Relaxed structures from a DFT study of Fe on Ga's site at the threading screw (c-type) dislocation in GaN (P63mc)

They can include metastable forms and reference structures, such as a clean host or a free molecule. Learned potentials proposed many of the starting structures, and made any amorphous part.

The defect in the dipole's cell (FeGa335N336, charge -1, net moment 4 μB), relaxed in r2SCAN:
672
Lattice="17.5781 -19.2567 2.5678 20.6375 19.2567 -2.5087 0 0 10.3674" pbc="T T T"
N 15.379 13.302 -1.403
N 16.966 10.535 -1.342
N 23.313 10.56 -1.298
N 24.896 13.327 -1.289
N 20.139 10.551 -1.242
N 18.546 13.313 -1.196
N 21.722 13.323 -1.162
N 20.115 16.085 -0.956
N 23.292 16.092 -0.993
Ga 13.75 8.701 -0.919
Ga 26.525 8.72 -0.875
Ga 15.346 11.457 -0.807
Ga 15.344 5.951 -0.657
Ga 24.928 5.98 -0.661
Ga 16.941 8.704 -0.684
Ga 23.332 8.724 -0.659
Ga 24.927 11.473 -0.727
Ga 20.136 8.717 -0.595
Ga 18.535 11.462 -0.622
Ga 21.731 11.469 -0.596
Ga 16.931 14.216 -0.586
Ga 18.542 5.963 -0.505
Ga 21.735 5.976 -0.503
Ga 20.125 14.215 -0.466
Ga 23.32 14.221 -0.51
N 4.25 3.24 -0.253
Ga 16.953 3.213 -0.323
Ga 20.145 3.224 -0.27
Ga 23.331 3.24 -0.332
Ga 18.51 16.963 -0.257
Ga 21.7 16.966 -0.231
Ga 12.197 0.461 0.023
Ga 15.384 0.467 -0.004
Ga 18.569 0.47 0.01
Ga 21.74 0.483 0.021
Ga 24.884 0.516 0
N 32.818 3.213 -0.022
N 7.495 3.23 0.058
N 9.262 0.388 0.235
Ga 2.63 2.288 0.227
Ga 17.008 -2.285 0.327
Ga 23.386 -2.261 0.385
Ga 5.826 2.286 0.352
Ga 34.437 2.266 0.365
N 28.25 -3.167 0.475
Ga 13.825 -2.285 0.485
Fe 31.193 2.153 0.491
N 9.051 5.95 0.501
N 31.209 5.954 0.488
Ga 26.567 -2.23 0.611
N 10.619 8.704 0.693
N 29.653 8.73 0.748
Ga 24.983 -5.013 0.782
N 8.948 -3.148 0.779
N 10.737 3.214 0.808
N 29.463 3.219 0.769
Ga 32.852 4.989 0.838
N 7.43 -5.928 0.924
Ga 12.243 -5.027 0.912
Ga 10.634 -2.247 0.941
Ga 9.049 2.384 0.873
Ga 7.392 5.032 0.871
N 12.22 5.945 0.972
N 28.046 5.979 0.953
N 13.791 8.697 1.037
Ga 10.649 -7.777 1.147
Ga 26.569 -7.779 1.077
N 31.378 -3.16 1.123
Ga 8.985 7.78 1.148
N 26.48 8.737 1.08
N 15.39 11.441 1.146
Ga 28.154 -4.991 1.179
N 24.898 11.498 1.228
N 5.813 -3.166 1.317
N 15.37 5.92 1.3
N 24.896 5.958 1.294
N 16.963 8.687 1.27
N 23.311 8.722 1.295
N 18.553 11.463 1.331
Ga 29.74 -7.784 1.439
Ga 9.063 -4.988 1.367
N 13.799 3.137 1.44
N 26.457 3.176 1.365
Ga 10.581 5.024 1.39
Ga 29.688 5.009 1.36
N 20.137 8.706 1.359
N 21.725 11.48 1.358
N 16.978 14.224 1.368
N 23.309 14.252 1.445
Ga 7.478 -7.776 1.505
N 34.516 -3.167 1.501
Ga 29.743 -2.177 1.515
N 18.549 5.933 1.45
N 21.726 5.948 1.451
Ga 12.162 7.788 1.535
N 20.139 14.236 1.487
N 16.969 3.165 1.635
N 23.32 3.183 1.625
Ga 28.108 7.803 1.563
Ga 13.756 10.539 1.641
Ga 31.326 -5.024 1.667
N 7.162 -0.373 1.664
N 28.229 0.365 1.714
N 20.148 3.179 1.686
Ga 26.521 10.565 1.724
N 18.551 16.995 1.696
N 21.715 17.002 1.723
Ga 5.876 -5.034 1.787
N 1.021 -0.409 1.846
N 4.163 -0.391 1.804
N 32.864 -0.36 1.836
Ga 26.526 5.053 1.835
Ga 15.346 7.784 1.838
Ga 15.368 13.261 1.828
Ga 7.396 -2.255 1.891
N 36.062 -0.406 1.903
Ga 28.106 2.309 1.878
Ga 13.75 5.028 1.869
Ga 24.929 7.809 1.86
Ga 16.949 10.529 1.888
Ga 23.333 10.559 1.931
Ga 24.927 13.317 1.939
N 29.536 -0.255 2.034
N 12.25 0.289 1.978
N 15.412 0.394 1.952
N 18.587 0.418 1.966
N 21.772 0.425 1.979
N 24.972 0.415 1.965
Ga 18.544 7.791 1.999
Ga 21.738 7.804 2.007
Ga 20.139 10.547 1.988
Ga 18.541 13.288 2.032
Ga 32.896 -2.272 2.126
Ga 12.229 2.219 2.056
Ga 16.949 5.042 2.1
Ga 23.336 5.059 2.095
Ga 21.732 13.302 2.066
N 18.612 -16.023 2.245
Ga 4.247 -2.281 2.186
N 2.619 2.351 2.183
Ga 20.144 5.051 2.169
Ga 23.32 16.057 2.234
N 15.4 -16.033 2.296
N 17.016 -2.337 2.282
N 20.208 -2.326 2.266
N 23.412 -2.323 2.345
Ga 8.804 0.342 2.309
Ga 15.38 2.288 2.32
Ga 24.933 2.317 2.299
N 5.804 2.379 2.301
N 34.432 2.356 2.328
Ga 20.125 16.044 2.271
N 13.837 -2.362 2.437
Ga 18.562 2.3 2.402
Ga 21.749 2.309 2.404
N 16.999 -13.291 2.499
N 20.211 -13.285 2.508
N 18.613 -5.071 2.487
N 21.812 -5.063 2.535
N 18.607 -10.549 2.605
N 17.01 -7.814 2.632
N 20.212 -7.807 2.617
N 15.418 -5.081 2.587
N 26.646 -2.34 2.591
Ga 2.596 0.462 2.584
Ga 5.715 0.473 2.583
Ga 31.349 0.651 2.597
N 13.783 -13.292 2.652
N 23.425 -13.289 2.69
N 15.4 -10.554 2.685
N 21.815 -10.546 2.683
N 25.01 -5.05 2.737
Ga 17.006 -0.454 2.704
Ga 20.184 -0.445 2.708
Ga 23.375 -0.431 2.736
Ga 34.466 0.454 2.66
Ga 37.647 0.455 2.655
N 31.16 2.526 2.671
Ga 17.01 -16.975 2.792
N 13.81 -7.818 2.799
N 23.414 -7.8 2.754
Ga 13.845 -0.46 2.756
Ga 26.586 -0.423 2.754
N 8.963 2.269 2.828
N 7.422 5.06 2.825
N 32.845 5.104 2.797
N 25.016 -10.55 2.915
N 12.194 -10.543 2.915
N 12.232 -5.092 2.864
N 10.68 -2.422 2.901
N 26.602 -7.797 3.033
Ga 18.617 -3.202 2.981
Ga 21.806 -3.189 3.017
Ga 4.199 3.212 2.973
Ga 15.406 -14.233 3.117
Ga 18.602 -14.223 3.055
Ga 21.791 -14.22 3.144
N 10.608 -7.773 3.104
N 28.203 -5.059 3.137
Ga 15.444 -3.212 3.07
Ga 10.716 -0.536 3.109
N 9.031 7.767 3.106
Ga 17.012 -11.476 3.235
Ga 20.2 -11.467 3.238
Ga 17.027 -5.963 3.206
Ga 20.21 -5.952 3.183
Ga 25.006 -3.163 3.188
Ga 32.84 3.218 3.202
Ga 15.428 -8.725 3.343
Ga 18.613 -8.715 3.257
Ga 21.797 -8.707 3.322
Ga 23.394 -5.94 3.31
N 9.01 -4.993 3.328
Ga 7.376 3.179 3.27
N 29.615 5.071 3.315
Ga 13.821 -11.48 3.388
Ga 23.384 -11.467 3.401
N 29.785 -7.798 3.396
Ga 13.852 -5.979 3.387
Ga 12.302 -3.243 3.368
N 10.627 4.971 3.352
Ga 24.976 -8.709 3.536
N 7.433 -7.755 3.463
N 29.932 -2.468 3.458
N 12.204 7.752 3.493
N 28.061 7.806 3.521
Ga 12.236 -8.714 3.575
Ga 26.561 -5.946 3.601
N 31.416 -5.085 3.616
N 13.791 10.527 3.597
Ga 10.644 -11.485 3.69
Ga 10.655 -5.938 3.731
N 5.845 -4.981 3.745
Ga 28.2 -3.222 3.694
Ga 8.978 5.926 3.725
Ga 31.284 5.948 3.712
N 26.485 10.568 3.68
N 7.429 -2.173 3.85
N 27.946 2.253 3.825
N 13.795 4.986 3.827
N 26.46 5.045 3.793
N 15.376 7.763 3.794
N 24.894 7.804 3.815
N 16.967 10.533 3.841
N 15.381 13.297 3.78
Ga 9.063 -8.701 3.91
Ga 28.151 -8.711 3.865
Ga 29.645 3.218 3.869
Ga 10.572 8.701 3.92
N 20.14 10.55 3.941
N 23.313 10.562 3.885
N 24.895 13.329 3.895
Ga 29.75 -5.963 4.022
Ga 9.079 -3.168 3.984
N 12.241 2.177 4.001
Ga 10.564 3.138 4.001
N 23.303 5.039 4.049
N 18.553 7.778 3.952
N 21.724 7.794 3.96
Ga 29.701 8.717 3.974
N 18.549 13.308 3.987
N 21.723 13.322 4.021
N 32.993 -2.267 4.071
N 4.256 -2.234 4.142
Ga 29.753 -0.667 4.087
N 16.966 5.012 4.055
N 20.138 5.027 4.122
Ga 7.477 -5.934 4.151
Ga 12.153 5.932 4.199
Ga 28.106 5.978 4.187
N 20.118 16.081 4.227
N 23.293 16.092 4.19
N 15.382 2.247 4.275
N 24.869 2.284 4.251
Ga 13.749 8.7 4.264
Ga 26.52 8.729 4.309
Ga 31.392 -3.295 4.371
N 18.557 2.265 4.357
N 21.725 2.275 4.358
Ga 15.346 11.454 4.377
Ga 5.895 -3.178 4.541
N 2.646 0.501 4.537
N 5.85 0.534 4.516
Ga 15.344 5.95 4.527
Ga 24.924 5.984 4.522
Ga 16.941 8.703 4.5
Ga 23.33 8.726 4.525
Ga 24.925 11.476 4.457
N 31.33 0.434 4.574
N 34.505 0.488 4.613
N 37.677 0.492 4.609
Ga 26.51 3.252 4.593
Ga 20.136 8.716 4.589
Ga 18.537 11.458 4.562
Ga 21.731 11.469 4.588
Ga 16.936 14.206 4.598
N 17.004 -16.915 4.75
Ga 34.523 -3.226 4.725
N 13.776 -0.509 4.712
N 16.977 -0.491 4.659
N 20.158 -0.482 4.662
N 23.315 -0.479 4.689
N 26.403 -0.483 4.714
Ga 13.742 3.2 4.663
Ga 18.541 5.963 4.679
Ga 21.734 5.977 4.681
Ga 20.126 14.212 4.718
Ga 23.32 14.221 4.674
N 18.601 -3.226 4.936
Ga 7.505 -0.405 4.903
Ga 28.018 0.516 4.918
N 4.251 3.24 4.93
Ga 16.953 3.213 4.861
Ga 20.143 3.224 4.914
Ga 23.325 3.242 4.854
Ga 18.515 16.956 4.928
N 18.604 -14.174 5.009
N 15.394 -3.232 5.027
N 21.806 -3.222 4.974
Ga 32.894 -0.496 5.032
Ga 4.256 -0.45 5.037
Ga 21.702 16.965 4.952
N 15.404 -14.177 5.073
N 21.801 -14.167 5.098
N 20.214 -5.963 5.138
N 25.018 -3.217 5.149
Ga 1.054 -0.46 5.074
Ga 36.083 -0.471 5.129
N 10.464 -0.406 5.089
N 17.007 -11.442 5.189
N 20.209 -11.438 5.191
N 18.611 -8.703 5.21
N 17.007 -5.967 5.16
Ga 12.197 0.461 5.207
Ga 15.384 0.467 5.18
Ga 18.569 0.47 5.194
Ga 21.741 0.483 5.205
Ga 24.886 0.515 5.183
N 7.495 3.23 5.242
N 32.836 3.231 5.164
N 13.806 -11.436 5.343
N 15.406 -8.703 5.298
N 21.816 -8.704 5.277
N 13.797 -5.963 5.344
N 23.421 -5.963 5.267
N 12.168 -3.207 5.331
N 23.411 -11.449 5.355
N 9.263 0.388 5.419
Ga 2.632 2.288 5.411
Ga 15.403 -16.059 5.519
Ga 18.596 -16.051 5.472
N 12.199 -8.7 5.532
N 25.016 -8.718 5.492
Ga 17.008 -2.285 5.511
Ga 20.197 -2.278 5.493
Ga 5.827 2.286 5.535
Ga 34.462 2.266 5.545
N 10.605 -11.456 5.648
N 26.62 -5.959 5.56
Ga 23.386 -2.261 5.569
Ga 17.007 -13.305 5.727
Ga 20.191 -13.297 5.736
N 10.591 -5.935 5.691
Ga 18.612 -5.035 5.717
N 28.246 -3.177 5.653
Ga 13.825 -2.285 5.669
N 9.051 5.95 5.685
N 31.23 5.963 5.673
Ga 18.606 -10.546 5.835
N 28.198 -8.728 5.822
Ga 20.205 -7.787 5.847
Ga 15.426 -5.04 5.817
Ga 21.8 -5.027 5.764
Ga 26.567 -2.232 5.794
Ga 31.277 2.244 5.781
N 29.582 3.205 5.829
Ga 13.826 -13.301 5.874
Ga 23.375 -13.302 5.916
Ga 15.422 -10.548 5.914
Ga 21.792 -10.543 5.912
N 9.019 -8.697 5.867
Ga 17.018 -7.792 5.862
N 10.619 8.703 5.877
N 29.657 8.728 5.932
Ga 13.832 -7.794 6.028
Ga 23.391 -7.784 5.983
N 29.792 -5.956 5.98
Ga 24.982 -5.014 5.965
N 8.948 -3.147 5.963
N 10.738 3.214 5.992
Ga 32.873 5.012 6.032
Ga 24.978 -10.553 6.142
Ga 12.236 -10.548 6.141
N 7.43 -5.925 6.108
Ga 12.243 -5.025 6.096
Ga 10.634 -2.246 6.125
Ga 9.049 2.385 6.056
Ga 7.392 5.032 6.055
N 28.071 5.96 6.143
N 12.22 5.944 6.156
N 13.792 8.696 6.22
Ga 10.65 -7.773 6.331
Ga 26.568 -7.781 6.26
N 31.384 -3.173 6.303
Ga 8.985 7.78 6.332
N 26.487 8.729 6.265
N 15.392 11.438 6.33
Ga 28.151 -4.999 6.361
N 24.9 11.495 6.413
N 5.814 -3.165 6.501
Ga 29.719 4.993 6.52
N 15.371 5.92 6.484
N 24.906 5.952 6.478
N 16.964 8.685 6.454
N 20.139 8.705 6.543
N 23.315 8.719 6.479
N 18.555 11.461 6.515
N 21.727 11.478 6.542
Ga 29.74 -7.787 6.623
Ga 9.063 -4.987 6.551
N 13.799 3.137 6.624
N 26.511 3.168 6.55
Ga 10.582 5.024 6.574
N 18.552 5.932 6.634
N 21.731 5.946 6.636
N 16.98 14.218 6.552
N 23.31 14.251 6.629
Ga 7.478 -7.773 6.689
N 34.528 -3.181 6.68
Ga 29.731 -2.213 6.688
Ga 12.163 7.787 6.718
Ga 28.118 7.794 6.746
N 20.14 14.235 6.671
N 7.163 -0.373 6.848
N 16.971 3.165 6.819
N 23.336 3.182 6.811
Ga 13.756 10.538 6.825
Ga 31.328 -5.032 6.852
N 28.246 0.364 6.891
N 20.154 3.178 6.87
Ga 26.524 10.561 6.908
N 18.55 16.992 6.881
N 21.715 17.001 6.907
Ga 5.876 -5.033 6.971
N 1.025 -0.41 7.03
N 4.165 -0.391 6.988
N 32.895 -0.4 6.997
Ga 28.176 2.306 7.049
Ga 26.538 5.048 7.021
Ga 15.346 7.783 7.022
Ga 24.934 7.805 7.044
Ga 15.369 13.257 7.012
Ga 7.396 -2.255 7.075
N 36.072 -0.416 7.087
N 15.413 0.394 7.136
N 24.978 0.413 7.146
Ga 13.751 5.028 7.053
Ga 16.951 10.527 7.072
Ga 23.335 10.557 7.115
Ga 24.928 13.316 7.123
N 29.53 -0.302 7.21
N 12.251 0.289 7.162
N 18.588 0.418 7.15
N 21.775 0.425 7.162
Ga 12.23 2.218 7.24
Ga 18.545 7.79 7.183
Ga 21.74 7.803 7.191
Ga 20.141 10.545 7.172
Ga 18.543 13.286 7.217
Ga 32.909 -2.3 7.304
Ga 16.95 5.041 7.284
Ga 23.343 5.057 7.28
Ga 21.733 13.301 7.25
N 18.615 -16.022 7.428
Ga 4.247 -2.28 7.37
N 20.209 -2.326 7.449
N 2.623 2.351 7.367
Ga 20.147 5.05 7.353
Ga 23.32 16.057 7.417
N 15.408 -16.025 7.475
N 17.016 -2.337 7.466
N 23.413 -2.321 7.529
Ga 8.805 0.343 7.493
Ga 15.381 2.288 7.504
Ga 24.956 2.315 7.478
N 34.464 2.337 7.503
N 5.806 2.379 7.485
Ga 20.125 16.043 7.455
N 13.837 -2.362 7.621
Ga 18.566 2.3 7.586
Ga 21.758 2.309 7.588
N 17.003 -13.288 7.682
N 20.213 -13.284 7.691
N 18.613 -5.071 7.671
N 21.812 -5.062 7.719
N 31.288 2.377 7.739
N 13.794 -13.287 7.833
N 18.609 -10.548 7.789
N 17.011 -7.813 7.816
N 20.213 -7.806 7.801
N 15.418 -5.081 7.771
N 26.648 -2.339 7.773
Ga 34.476 0.439 7.842
Ga 2.598 0.461 7.768
Ga 5.715 0.473 7.767
Ga 31.373 0.511 7.806
Ga 37.651 0.452 7.838
N 23.425 -13.289 7.873
N 15.404 -10.552 7.869
N 21.815 -10.546 7.866
N 23.413 -7.8 7.938
N 25.01 -5.05 7.921
Ga 13.845 -0.46 7.939
Ga 17.007 -0.453 7.888
Ga 20.186 -0.444 7.891
Ga 23.379 -0.429 7.92
Ga 26.592 -0.421 7.935
Ga 17.015 -16.973 7.975
N 13.812 -7.817 7.982
N 12.232 -5.092 8.048
N 8.964 2.27 8.012
N 7.422 5.06 8.009
N 32.846 5.075 7.985
N 25.015 -10.552 8.098
N 12.198 -10.54 8.099
N 10.68 -2.422 8.085
Ga 18.605 -14.222 8.239
N 26.6 -7.801 8.216
Ga 18.618 -3.201 8.165
Ga 21.806 -3.188 8.201
Ga 4.201 3.212 8.157
Ga 15.414 -14.23 8.302
Ga 21.792 -14.22 8.328
N 10.609 -7.773 8.289
N 28.197 -5.072 8.32
Ga 15.444 -3.212 8.254
Ga 10.716 -0.536 8.293
N 9.032 7.767 8.29
Ga 17.014 -11.474 8.419
Ga 20.201 -11.466 8.422
Ga 18.613 -8.714 8.441
Ga 17.028 -5.962 8.39
Ga 20.21 -5.951 8.367
Ga 25.007 -3.162 8.371
Ga 32.875 3.181 8.393
Ga 15.429 -8.724 8.528
Ga 21.798 -8.706 8.506
Ga 23.393 -5.94 8.494
N 9.011 -4.993 8.512
Ga 7.377 3.179 8.454
N 10.627 4.971 8.536
N 29.635 4.998 8.49
Ga 13.826 -11.476 8.572
Ga 23.383 -11.467 8.584
N 7.434 -7.756 8.647
N 29.785 -7.801 8.58
Ga 13.853 -5.978 8.571
Ga 12.302 -3.243 8.551
N 29.922 -2.515 8.625
Ga 24.975 -8.711 8.72
N 12.204 7.753 8.677
N 28.07 7.786 8.702
Ga 12.238 -8.712 8.759
Ga 26.557 -5.952 8.786
N 31.418 -5.095 8.801
N 13.791 10.529 8.781
Ga 10.65 -11.48 8.875
Ga 10.655 -5.938 8.915
N 5.846 -4.982 8.929
Ga 28.188 -3.239 8.881
Ga 8.978 5.926 8.909
Ga 31.285 5.926 8.896
N 26.488 10.561 8.864
Ga 28.15 -8.712 9.049
N 7.429 -2.173 9.034
N 27.977 2.241 9.003
N 13.795 4.986 9.011
N 26.464 5.034 8.975
N 15.376 7.764 8.978
N 24.897 7.799 8.998
Ga 9.064 -8.702 9.094
N 18.553 7.779 9.136
N 21.725 7.794 9.144
Ga 10.573 8.702 9.104
Ga 29.749 -5.966 9.206
Ga 9.078 -3.169 9.168
N 12.241 2.177 9.185
Ga 10.565 3.138 9.184
Ga 29.659 3.194 9.198
N 16.966 5.012 9.239
N 23.306 5.038 9.232
Ga 29.703 8.71 9.16
Ga 7.478 -5.935 9.335
N 32.994 -2.284 9.252
N 4.255 -2.234 9.326
Ga 29.717 -0.727 9.257
N 20.139 5.027 9.306
N 24.877 2.28 9.427
Ga 12.153 5.933 9.382
Ga 28.116 5.955 9.369
N 15.382 2.247 9.458
N 18.558 2.265 9.54
N 21.728 2.275 9.541
Ga 31.39 -3.303 9.555
Ga 5.895 -3.178 9.725
N 31.291 0.333 9.733
N 2.644 0.501 9.721
N 5.849 0.534 9.7
N 16.977 -0.491 9.842
N 20.158 -0.482 9.845
N 34.489 0.479 9.797
N 37.672 0.49 9.793
Ga 13.742 3.2 9.846
Ga 26.522 3.242 9.776
N 17.013 -16.918 9.932
Ga 34.522 -3.231 9.91
N 13.776 -0.509 9.896
N 23.314 -0.478 9.872
N 26.398 -0.483 9.896
N 18.601 -3.227 10.12
Ga 7.504 -0.405 10.087
Ga 28.02 0.5 10.11
N 18.605 -14.174 10.193
N 15.393 -3.233 10.21
N 21.806 -3.222 10.158
Ga 32.881 -0.508 10.228
Ga 4.255 -0.45 10.221
N 15.405 -14.182 10.258
N 21.802 -14.166 10.282
N 17.006 -5.968 10.344
N 20.213 -5.963 10.322
N 25.018 -3.216 10.332
Ga 1.051 -0.46 10.258
Ga 36.075 -0.471 10.312
N 10.464 -0.406 10.273
N 17.006 -11.443 10.373
N 20.209 -11.438 10.375
N 18.611 -8.704 10.394
N 13.803 -11.446 10.527
N 23.412 -11.448 10.539
N 15.405 -8.707 10.482
N 21.816 -8.704 10.46
N 13.796 -5.965 10.528
N 23.421 -5.962 10.451
N 12.167 -3.208 10.515
Ga 15.415 -16.066 10.706
Ga 18.6 -16.052 10.656
N 12.198 -8.706 10.716
N 25.017 -8.716 10.677
N 26.621 -5.956 10.745
Ga 20.197 -2.278 10.677
N 10.604 -11.473 10.833
Ga 17.007 -13.306 10.911
Ga 20.192 -13.297 10.92
N 10.591 -5.937 10.875
Ga 18.612 -5.035 10.901
Ga 21.8 -5.027 10.947
Ga 18.605 -10.546 11.019
N 28.199 -8.727 11.006
Ga 17.017 -7.794 11.046
Ga 20.204 -7.787 11.031
Ga 15.426 -5.041 11.001
Ga 13.824 -13.311 11.064
Ga 23.376 -13.301 11.099
Ga 15.42 -10.553 11.098
Ga 21.792 -10.542 11.095
N 9.02 -8.704 11.05
Ga 13.831 -7.797 11.213
Ga 23.391 -7.783 11.167
N 29.792 -5.952 11.163
Ga 12.234 -10.556 11.326
Ga 24.979 -10.552 11.326
